Relaxed surfaces of Ir7PtB8Br (Pmmn)

Miller indices refer to the conventional cell with roughly a = 3.9 Å, b = 7.8 Å, c = 15.8 Å. A slab's termination, or an adsorbate's site, needn't be the most stable one. Unless it was free, the lattice is the bulk crystal's, which may come from another functional.

A (001) slab with H added as an adsorbate (32 B, 4 Br, 1 H, 28 Ir and 4 Pt atoms), relaxed in r2SCAN with the first 54 atoms held:
69
Lattice="7.8675 0 0 0 7.8808 0 0 0 29.2151" pbc="T T F"
Br 0.983 5.911 5.92
Br 4.917 5.911 5.92
B 0.983 5.911 7.881
B 4.917 5.911 7.881
B 0.983 1.97 8.401
B 4.917 1.97 8.401
Ir 2.95 5.911 8.782
Ir 6.884 5.911 8.782
Ir 0.983 3.959 8.922
Ir 4.917 3.959 8.922
Ir 0.983 7.862 8.922
Ir 4.917 7.862 8.922
Pt 2.95 1.97 8.958
Pt 6.884 1.97 8.958
B 2.95 4.117 9.794
B 6.884 4.117 9.794
B 2.95 7.705 9.794
B 6.884 7.705 9.794
B 0.983 3.959 11.046
B 4.917 3.959 11.046
B 0.983 7.862 11.046
B 4.917 7.862 11.046
Ir 0.983 1.97 11.828
Ir 4.917 1.97 11.828
Ir 2.95 3.955 11.904
Ir 6.884 3.955 11.904
Ir 0.983 5.911 11.917
Ir 4.917 5.911 11.917
Ir 2.95 7.866 11.904
Ir 6.884 7.866 11.904
B 2.95 1.97 12.699
B 6.884 1.97 12.699
B 2.95 5.911 12.788
B 6.884 5.911 12.788
B 0.983 1.97 13.927
B 4.917 1.97 13.927
B 0.983 5.911 14.016
B 4.917 5.911 14.016
Ir 0.983 0.014 14.811
Ir 4.917 0.014 14.811
Ir 2.95 1.97 14.798
Ir 6.884 1.97 14.798
Ir 0.983 3.926 14.811
Ir 4.917 3.926 14.811
Ir 2.95 5.911 14.887
Ir 6.884 5.911 14.887
B 2.95 0.019 15.669
B 6.884 0.019 15.669
B 2.95 3.922 15.669
B 6.884 3.922 15.669
B 0.983 0.176 16.921
B 4.917 0.176 16.921
B 0.983 3.764 16.921
B 4.917 3.764 16.921
Pt 1.007 5.911 17.707
Pt 4.894 5.911 17.707
Ir 2.95 0.002 17.779
Ir 6.884 0.024 17.779
Ir 2.95 3.939 17.779
Ir 6.884 3.916 17.778
Ir 0.98 1.97 17.932
Ir 4.921 1.97 17.932
B 6.884 5.911 18.231
B 2.95 5.911 18.68
B 2.95 1.97 18.789
B 6.884 1.97 18.839
H 2.95 5.908 19.884
Br 2.95 1.964 20.756
Br 6.884 1.984 20.797

A (001) slab with S added as an adsorbate (32 B, 4 Br, 28 Ir, 4 Pt and 1 S atoms), relaxed in r2SCAN with the first 54 atoms held:
69
Lattice="7.8675 0 0 0 7.8808 0 0 0 29.2151" pbc="T T F"
Br 0.983 5.911 5.92
Br 4.917 5.911 5.92
B 0.983 5.911 7.881
B 4.917 5.911 7.881
B 0.983 1.97 8.401
B 4.917 1.97 8.401
Ir 2.95 5.911 8.782
Ir 6.884 5.911 8.782
Ir 0.983 3.959 8.922
Ir 4.917 3.959 8.922
Ir 0.983 7.862 8.922
Ir 4.917 7.862 8.922
Pt 2.95 1.97 8.958
Pt 6.884 1.97 8.958
B 2.95 4.117 9.794
B 6.884 4.117 9.794
B 2.95 7.705 9.794
B 6.884 7.705 9.794
B 0.983 3.959 11.046
B 4.917 3.959 11.046
B 0.983 7.862 11.046
B 4.917 7.862 11.046
Ir 0.983 1.97 11.828
Ir 4.917 1.97 11.828
Ir 2.95 3.955 11.904
Ir 6.884 3.955 11.904
Ir 0.983 5.911 11.917
Ir 4.917 5.911 11.917
Ir 2.95 7.866 11.904
Ir 6.884 7.866 11.904
B 2.95 1.97 12.699
B 6.884 1.97 12.699
B 2.95 5.911 12.788
B 6.884 5.911 12.788
B 0.983 1.97 13.927
B 4.917 1.97 13.927
B 0.983 5.911 14.016
B 4.917 5.911 14.016
Ir 0.983 0.014 14.811
Ir 4.917 0.014 14.811
Ir 2.95 1.97 14.798
Ir 6.884 1.97 14.798
Ir 0.983 3.926 14.811
Ir 4.917 3.926 14.811
Ir 2.95 5.911 14.887
Ir 6.884 5.911 14.887
B 2.95 0.019 15.669
B 6.884 0.019 15.669
B 2.95 3.922 15.669
B 6.884 3.922 15.669
B 0.983 0.176 16.921
B 4.917 0.176 16.921
B 0.983 3.764 16.921
B 4.917 3.764 16.921
Pt 1.002 5.936 17.651
Pt 4.898 5.936 17.651
Ir 2.95 0.024 17.794
Ir 6.884 0.043 17.777
Ir 6.884 3.924 17.77
Ir 2.95 3.969 17.815
Ir 0.976 1.98 17.937
Ir 4.924 1.98 17.937
B 6.884 5.923 18.186
B 2.949 5.948 18.728
B 2.95 1.977 18.809
B 6.884 1.992 18.845
S 2.95 5.075 20.237
Br 2.949 1.443 20.704
Br 6.883 2.039 20.794

A (001) slab with S added as an adsorbate (32 B, 4 Br, 28 Ir, 4 Pt and 1 S atoms), relaxed in r2SCAN with the first 54 atoms held:
69
Lattice="7.8675 0 0 0 7.8808 0 0 0 29.2151" pbc="T T F"
Br 0.983 5.911 5.92
Br 4.917 5.911 5.92
B 0.983 5.911 7.881
B 4.917 5.911 7.881
B 0.983 1.97 8.401
B 4.917 1.97 8.401
Ir 2.95 5.911 8.782
Ir 6.884 5.911 8.782
Ir 0.983 3.959 8.922
Ir 4.917 3.959 8.922
Ir 0.983 7.862 8.922
Ir 4.917 7.862 8.922
Pt 2.95 1.97 8.958
Pt 6.884 1.97 8.958
B 2.95 4.117 9.794
B 6.884 4.117 9.794
B 2.95 7.705 9.794
B 6.884 7.705 9.794
B 0.983 3.959 11.046
B 4.917 3.959 11.046
B 0.983 7.862 11.046
B 4.917 7.862 11.046
Ir 0.983 1.97 11.828
Ir 4.917 1.97 11.828
Ir 2.95 3.955 11.904
Ir 6.884 3.955 11.904
Ir 0.983 5.911 11.917
Ir 4.917 5.911 11.917
Ir 2.95 7.866 11.904
Ir 6.884 7.866 11.904
B 2.95 1.97 12.699
B 6.884 1.97 12.699
B 2.95 5.911 12.788
B 6.884 5.911 12.788
B 0.983 1.97 13.927
B 4.917 1.97 13.927
B 0.983 5.911 14.016
B 4.917 5.911 14.016
Ir 0.983 0.014 14.811
Ir 4.917 0.014 14.811
Ir 2.95 1.97 14.798
Ir 6.884 1.97 14.798
Ir 0.983 3.926 14.811
Ir 4.917 3.926 14.811
Ir 2.95 5.911 14.887
Ir 6.884 5.911 14.887
B 2.95 0.019 15.669
B 6.884 0.019 15.669
B 2.95 3.922 15.669
B 6.884 3.922 15.669
B 0.983 0.176 16.921
B 4.917 0.176 16.921
B 0.983 3.764 16.921
B 4.917 3.764 16.921
Pt 1.002 5.911 17.663
Pt 4.9 5.911 17.663
Ir 6.884 0.032 17.772
Ir 2.95 3.947 17.774
Ir 6.884 3.909 17.772
Ir 2.95 7.874 17.774
Ir 0.98 1.97 17.937
Ir 4.921 1.97 17.937
B 6.884 5.911 18.184
B 2.95 1.97 18.801
B 6.884 1.97 18.845
B 2.949 5.911 18.765
S 2.949 5.911 20.473
Br 2.949 1.97 20.749
Br 6.884 1.97 20.79

A (001) slab (32 B, 4 Br, 28 Ir and 4 Pt atoms), relaxed in r2SCAN with the first 54 atoms held:
68
Lattice="7.8675 0 0 0 7.8808 0 0 0 29.2151" pbc="T T F"
Br 0.983 5.911 5.92
Br 4.917 5.911 5.92
B 0.983 5.911 7.881
B 4.917 5.911 7.881
B 0.983 1.97 8.401
B 4.917 1.97 8.401
Ir 2.95 5.911 8.782
Ir 6.884 5.911 8.782
Ir 0.983 3.959 8.922
Ir 4.917 3.959 8.922
Ir 0.983 7.862 8.922
Ir 4.917 7.862 8.922
Pt 2.95 1.97 8.958
Pt 6.884 1.97 8.958
B 2.95 4.117 9.794
B 6.884 4.117 9.794
B 2.95 7.705 9.794
B 6.884 7.705 9.794
B 0.983 3.959 11.046
B 4.917 3.959 11.046
B 0.983 7.862 11.046
B 4.917 7.862 11.046
Ir 0.983 1.97 11.828
Ir 4.917 1.97 11.828
Ir 2.95 3.955 11.904
Ir 6.884 3.955 11.904
Ir 0.983 5.911 11.917
Ir 4.917 5.911 11.917
Ir 2.95 7.866 11.904
Ir 6.884 7.866 11.904
B 2.95 1.97 12.699
B 6.884 1.97 12.699
B 2.95 5.911 12.788
B 6.884 5.911 12.788
B 0.983 1.97 13.927
B 4.917 1.97 13.927
B 0.983 5.911 14.016
B 4.917 5.911 14.016
Ir 0.983 0.014 14.811
Ir 4.917 0.014 14.811
Ir 2.95 1.97 14.798
Ir 6.884 1.97 14.798
Ir 0.983 3.926 14.811
Ir 4.917 3.926 14.811
Ir 2.95 5.911 14.887
Ir 6.884 5.911 14.887
B 2.95 0.019 15.669
B 6.884 0.019 15.669
B 2.95 3.922 15.669
B 6.884 3.922 15.669
B 0.983 0.176 16.921
B 4.917 0.176 16.921
B 0.983 3.764 16.921
B 4.917 3.764 16.921
Ir 2.95 0.018 17.792
Ir 6.884 0.017 17.793
Ir 2.95 3.922 17.793
Ir 6.884 3.923 17.793
Pt 0.984 5.91 17.762
Pt 4.917 5.91 17.762
Ir 0.983 1.971 17.933
Ir 4.918 1.97 17.933
B 2.95 5.909 18.323
B 6.884 5.911 18.322
B 2.95 1.969 18.833
B 6.884 1.97 18.834
Br 2.95 1.946 20.794
Br 6.884 1.97 20.795

A (001) slab (32 B, 4 Br, 28 Ir and 4 Pt atoms), relaxed in HSE06+D4 with the first 54 atoms held:
68
Lattice="7.8675 0 0 0 7.8808 0 0 0 29.2151" pbc="T T F"
Br 0.983 5.911 5.92
Br 4.917 5.911 5.92
B 0.983 5.911 7.881
B 4.917 5.911 7.881
B 0.983 1.97 8.401
B 4.917 1.97 8.401
Ir 2.95 5.911 8.782
Ir 6.884 5.911 8.782
Ir 0.983 3.959 8.922
Ir 4.917 3.959 8.922
Ir 0.983 7.862 8.922
Ir 4.917 7.862 8.922
Pt 2.95 1.97 8.958
Pt 6.884 1.97 8.958
B 2.95 4.117 9.794
B 6.884 4.117 9.794
B 2.95 7.705 9.794
B 6.884 7.705 9.794
B 0.983 3.959 11.046
B 4.917 3.959 11.046
B 0.983 7.862 11.046
B 4.917 7.862 11.046
Ir 0.983 1.97 11.828
Ir 4.917 1.97 11.828
Ir 2.95 3.955 11.904
Ir 6.884 3.955 11.904
Ir 0.983 5.911 11.917
Ir 4.917 5.911 11.917
Ir 2.95 7.866 11.904
Ir 6.884 7.866 11.904
B 2.95 1.97 12.699
B 6.884 1.97 12.699
B 2.95 5.911 12.788
B 6.884 5.911 12.788
B 0.983 1.97 13.927
B 4.917 1.97 13.927
B 0.983 5.911 14.016
B 4.917 5.911 14.016
Ir 0.983 0.014 14.811
Ir 4.917 0.014 14.811
Ir 2.95 1.97 14.798
Ir 6.884 1.97 14.798
Ir 0.983 3.926 14.811
Ir 4.917 3.926 14.811
Ir 2.95 5.911 14.887
Ir 6.884 5.911 14.887
B 2.95 0.019 15.669
B 6.884 0.019 15.669
B 2.95 3.922 15.669
B 6.884 3.922 15.669
B 0.983 0.176 16.921
B 4.917 0.176 16.921
B 0.983 3.764 16.921
B 4.917 3.764 16.921
Pt 0.983 5.911 17.631
Pt 4.917 5.911 17.631
Ir 2.95 0.023 17.768
Ir 6.884 0.023 17.768
Ir 2.95 3.918 17.768
Ir 6.884 3.918 17.768
Ir 0.983 1.97 17.893
Ir 4.917 1.97 17.893
B 2.95 5.911 18.177
B 6.884 5.911 18.177
B 2.95 1.97 18.778
B 6.884 1.97 18.778
Br 2.95 1.97 20.726
Br 6.884 1.97 20.726

A (001) slab with H added as an adsorbate (32 B, 4 Br, 1 H, 28 Ir and 4 Pt atoms), relaxed in HSE06+D4 with the first 54 atoms held:
69
Lattice="7.8675 0 0 0 7.8808 0 0 0 29.2151" pbc="T T F"
Br 0.983 5.911 5.92
Br 4.917 5.911 5.92
B 0.983 5.911 7.881
B 4.917 5.911 7.881
B 0.983 1.97 8.401
B 4.917 1.97 8.401
Ir 2.95 5.911 8.782
Ir 6.884 5.911 8.782
Ir 0.983 3.959 8.922
Ir 4.917 3.959 8.922
Ir 0.983 7.862 8.922
Ir 4.917 7.862 8.922
Pt 2.95 1.97 8.958
Pt 6.884 1.97 8.958
B 2.95 4.117 9.794
B 6.884 4.117 9.794
B 2.95 7.705 9.794
B 6.884 7.705 9.794
B 0.983 3.959 11.046
B 4.917 3.959 11.046
B 0.983 7.862 11.046
B 4.917 7.862 11.046
Ir 0.983 1.97 11.828
Ir 4.917 1.97 11.828
Ir 2.95 3.955 11.904
Ir 6.884 3.955 11.904
Ir 0.983 5.911 11.917
Ir 4.917 5.911 11.917
Ir 2.95 7.866 11.904
Ir 6.884 7.866 11.904
B 2.95 1.97 12.699
B 6.884 1.97 12.699
B 2.95 5.911 12.788
B 6.884 5.911 12.788
B 0.983 1.97 13.927
B 4.917 1.97 13.927
B 0.983 5.911 14.016
B 4.917 5.911 14.016
Ir 0.983 0.014 14.811
Ir 4.917 0.014 14.811
Ir 2.95 1.97 14.798
Ir 6.884 1.97 14.798
Ir 0.983 3.926 14.811
Ir 4.917 3.926 14.811
Ir 2.95 5.911 14.887
Ir 6.884 5.911 14.887
B 2.95 0.019 15.669
B 6.884 0.019 15.669
B 2.95 3.922 15.669
B 6.884 3.922 15.669
B 0.983 0.176 16.921
B 4.917 0.176 16.921
B 0.983 3.764 16.921
B 4.917 3.764 16.921
Pt 1.006 5.911 17.603
Pt 4.895 5.911 17.603
Ir 2.95 0.001 17.75
Ir 6.884 0.028 17.75
Ir 2.95 3.939 17.75
Ir 6.884 3.913 17.75
Ir 0.979 1.97 17.887
Ir 4.922 1.97 17.887
B 6.884 5.911 18.099
B 2.95 5.91 18.589
B 2.95 1.97 18.722
B 6.884 1.97 18.775
H 2.95 5.91 19.793
Br 2.95 1.969 20.675
Br 6.884 1.975 20.72

A (001) slab with S added as an adsorbate (32 B, 4 Br, 28 Ir, 4 Pt and 1 S atoms), relaxed in HSE06+D4 with the first 54 atoms held:
69
Lattice="7.8675 0 0 0 7.8808 0 0 0 29.2151" pbc="T T F"
Br 0.983 5.911 5.92
Br 4.917 5.911 5.92
B 0.983 5.911 7.881
B 4.917 5.911 7.881
B 0.983 1.97 8.401
B 4.917 1.97 8.401
Ir 2.95 5.911 8.782
Ir 6.884 5.911 8.782
Ir 0.983 3.959 8.922
Ir 4.917 3.959 8.922
Ir 0.983 7.862 8.922
Ir 4.917 7.862 8.922
Pt 2.95 1.97 8.958
Pt 6.884 1.97 8.958
B 2.95 4.117 9.794
B 6.884 4.117 9.794
B 2.95 7.705 9.794
B 6.884 7.705 9.794
B 0.983 3.959 11.046
B 4.917 3.959 11.046
B 0.983 7.862 11.046
B 4.917 7.862 11.046
Ir 0.983 1.97 11.828
Ir 4.917 1.97 11.828
Ir 2.95 3.955 11.904
Ir 6.884 3.955 11.904
Ir 0.983 5.911 11.917
Ir 4.917 5.911 11.917
Ir 2.95 7.866 11.904
Ir 6.884 7.866 11.904
B 2.95 1.97 12.699
B 6.884 1.97 12.699
B 2.95 5.911 12.788
B 6.884 5.911 12.788
B 0.983 1.97 13.927
B 4.917 1.97 13.927
B 0.983 5.911 14.016
B 4.917 5.911 14.016
Ir 0.983 0.014 14.811
Ir 4.917 0.014 14.811
Ir 2.95 1.97 14.798
Ir 6.884 1.97 14.798
Ir 0.983 3.926 14.811
Ir 4.917 3.926 14.811
Ir 2.95 5.911 14.887
Ir 6.884 5.911 14.887
B 2.95 0.019 15.669
B 6.884 0.019 15.669
B 2.95 3.922 15.669
B 6.884 3.922 15.669
B 0.983 0.176 16.921
B 4.917 0.176 16.921
B 0.983 3.764 16.921
B 4.917 3.764 16.921
Pt 1 5.935 17.567
Pt 4.901 5.936 17.567
Ir 6.884 0.042 17.744
Ir 6.884 3.926 17.74
Ir 2.95 0.028 17.767
Ir 2.95 3.976 17.782
Ir 0.974 1.981 17.888
Ir 4.926 1.981 17.888
B 6.884 5.923 18.093
B 2.95 1.991 18.738
B 2.949 5.954 18.663
B 6.884 1.99 18.782
S 2.95 5.045 20.145
Br 2.949 1.368 20.595
Br 6.883 2.008 20.717
